Relaxed structures from a DFT study of gaseous Mo(NH2)3; name: triamidomolybdenum

They can include metastable forms and fragments. An ion may have rearranged or come apart. Learned potentials proposed many of the starting structures.

The neutral form of Mo(NH2)3 (6 H, 1 Mo and 3 N atoms, quartet), relaxed in ωB97X-D3(BJ):
10
pbc="F F F"
Mo -0.001 0.001 0
N -0.747 -1.4 -1.149
H -0.288 -2.27 -1.379
H -1.65 -1.363 -1.601
N -0.341 -0.031 1.928
H -1.12 0.417 2.39
H 0.236 -0.498 2.614
N 1.088 1.431 -0.779
H 2.091 1.402 -0.896
H 0.731 2.311 -1.127

The cation of Mo(NH2)3 (6 H, 1 Mo and 3 N atoms, charge +1, triplet), relaxed in ωB97X-D3(BJ):
10
pbc="F F F"
Mo -0.344 0.268 -0.186
N -0.811 -1.314 -1.095
H -0.295 -1.732 -1.864
H -1.5 -1.971 -0.736
N -0.407 0.045 1.68
H -1.129 0.465 2.258
H 0.247 -0.494 2.237
N 1.082 1.384 -0.707
H 1.411 2.158 -0.135
H 1.745 1.191 -1.452

The anion of Mo(NH2)3 (6 H, 1 Mo and 3 N atoms, charge -1, triplet), relaxed in ωB97X-D3(BJ):
10
pbc="F F F"
Mo 0.001 -0.002 0
N -1.025 -1.208 -1.189
H -0.702 -2.113 -1.503
H -1.94 -1 -1.565
N -0.247 -0.099 1.962
H -0.92 0.45 2.48
H 0.281 -0.699 2.58
N 1.273 1.304 -0.773
H 1.033 2.251 -1.034
H 2.248 1.114 -0.958
